Relaxed surfaces of HfTaAl6 (I4mm)

Miller indices refer to the conventional cell with roughly a = 3.9 Å, c = 16.9 Å. A slab's termination, or an adsorbate's site, needn't be the most stable one. Unless it was free, the lattice is the bulk crystal's, which may come from another functional.

A (114) slab (30 Al, 5 Hf and 5 Ta atoms), relaxed in r2SCAN with the first 8 atoms held:
40
Lattice="5.5584 0 0 2.7792 10.0795 0 0 0 24.3527" pbc="T T F"
Hf 2.779 5.658 12.137
Al 5.558 5.669 12.144
Al 2.779 0.652 12.159
Ta 5.558 0.738 12.216
Al 1.39 3.159 12.15
Al 4.169 3.159 12.15
Al 4.169 8.253 12.187
Al 6.948 8.253 12.187
Al 4.17 6.235 7.241
Al 6.947 6.235 7.241
Al 5.558 8.829 7.256
Al 2.779 3.737 7.363
Hf 2.779 8.7 7.548
Al 1.348 1.277 7.588
Al 4.21 1.277 7.588
Ta 5.558 3.828 7.751
Al 1.403 4.705 9.812
Al 4.156 4.705 9.812
Al 2.779 7.175 9.79
Hf 5.558 7.181 9.763
Al 5.558 2.172 9.869
Ta 2.779 2.264 9.938
Al 4.17 9.771 9.855
Al 6.947 9.771 9.855
Hf 5.558 4.106 14.446
Al 1.38 1.599 14.52
Al 4.179 1.599 14.52
Al 2.779 4.174 14.485
Al 4.168 6.755 14.499
Al 6.948 6.755 14.499
Al 2.779 9.238 14.487
Ta 5.558 9.292 14.52
Hf 2.779 2.535 16.706
Ta 2.779 7.777 16.671
Al 1.449 5.211 16.773
Al 4.109 5.211 16.773
Al 1.386 0.037 17.041
Al 4.172 0.037 17.041
Al 5.558 7.645 16.978
Al 5.558 2.572 17.052

A (112) slab (24 Al, 4 Hf and 4 Ta atoms), relaxed in r2SCAN with the first 12 atoms held:
32
Lattice="5.5584 0 0 0 8.8558 0 0 0 24.9238" pbc="T T F"
Al 1.39 6.648 10.806
Al 4.169 6.648 10.806
Al 0 4.231 11.471
Ta 2.779 4.329 11.503
Al 1.39 1.846 12.146
Al 4.169 1.846 12.146
Al 0 8.197 12.782
Hf 2.779 8.184 12.778
Al 1.39 5.776 13.445
Al 4.169 5.776 13.445
Al 2.779 3.359 14.11
Ta 0 3.456 14.142
Al 0 0.95 7.351
Hf 2.779 1.006 7.546
Al 1.397 7.434 7.984
Al 4.162 7.434 7.984
Al 2.779 5.058 8.676
Ta 0 5.262 9.019
Al 1.387 2.746 9.412
Al 4.171 2.746 9.412
Hf 0 0.146 10.149
Al 2.779 0.219 10.149
Al 1.388 1.015 14.723
Al 4.17 1.015 14.723
Hf 0 7.273 15.444
Al 2.779 7.239 15.648
Al 1.395 4.9 16.299
Al 4.164 4.9 16.299
Ta 2.779 2.56 16.595
Al 0 2.602 16.909
Al 1.398 0.231 17.223
Al 4.161 0.231 17.223

A (116) slab (36 Al, 6 Hf and 6 Ta atoms), relaxed in r2SCAN with the first 20 atoms held:
48
Lattice="5.5584 0 0 0 11.8413 0 0 0 26.2935" pbc="T T F"
Hf 0 9.382 10.89
Al 2.779 9.392 10.9
Al 1.39 0.076 11.447
Al 4.169 0.076 11.447
Al 2.779 2.512 11.905
Ta 0 2.585 11.978
Al 1.39 4.972 12.387
Al 4.169 4.972 12.387
Al 0 7.435 12.873
Hf 2.779 7.425 12.864
Al 1.39 9.961 13.42
Al 4.169 9.961 13.42
Al 0 0.555 13.879
Ta 2.779 0.628 13.951
Al 1.39 3.015 14.361
Al 4.169 3.015 14.361
Hf 0 5.469 14.837
Al 2.779 5.478 14.847
Al 1.39 8.004 15.394
Al 4.169 8.004 15.394
Al 1.416 4.237 7.511
Al 4.143 4.237 7.511
Al 2.779 6.584 7.862
Al 1.385 8.985 8.217
Al 4.173 8.985 8.217
Ta 0 6.563 8.252
Al 0 11.433 8.708
Hf 2.779 11.313 8.981
Al 1.409 2.02 9.396
Al 4.15 2.02 9.396
Al 0 4.412 9.894
Ta 2.779 4.551 10.071
Al 1.406 6.971 10.431
Al 4.152 6.971 10.431
Al 2.779 10.441 15.857
Ta 0 10.501 15.906
Al 1.399 1.002 16.34
Al 4.159 1.002 16.34
Hf 2.779 3.453 16.843
Al 0 3.642 17.051
Al 1.454 6.092 17.316
Al 4.104 6.092 17.316
Ta 2.779 8.562 17.713
Al 0 8.404 17.992
Al 1.389 10.766 18.502
Al 4.17 10.766 18.502
Hf 0 1.386 18.651
Al 2.779 1.274 18.843

A (110) slab (24 Al, 4 Hf and 4 Ta atoms), relaxed in r2SCAN with the first 12 atoms held:
32
Lattice="5.5584 0 0 -2.7792 8.4084 0 0 0 26.1168" pbc="T T F"
Al -1.39 4.241 11.669
Al 1.39 4.241 11.669
Al -1.39 8.38 11.669
Al 1.39 8.38 11.669
Hf 0 2.049 13.058
Al 2.779 2.062 13.058
Al 0 6.294 13.058
Ta 2.779 6.396 13.058
Al -1.39 4.241 14.448
Al 1.39 4.241 14.448
Al -1.39 8.38 14.448
Al 1.39 8.38 14.448
Al 2.779 2.134 7.397
Hf 0 2.087 7.591
Al -1.382 8.352 8.724
Al 1.382 8.352 8.724
Al -1.327 4.21 8.948
Al 1.327 4.21 8.948
Al 2.779 6.288 10.112
Hf 2.779 2.037 10.34
Al 0 2.058 10.313
Ta 0 6.467 10.29
Al 2.779 6.328 15.747
Ta 0 6.393 15.721
Hf 2.779 1.967 15.872
Al 0 2.078 16.11
Al -1.411 4.307 17.141
Al 1.411 4.307 17.141
Al -1.384 8.379 17.398
Al 1.384 8.379 17.398
Ta 2.779 6.3 18.335
Al 0 6.246 18.652
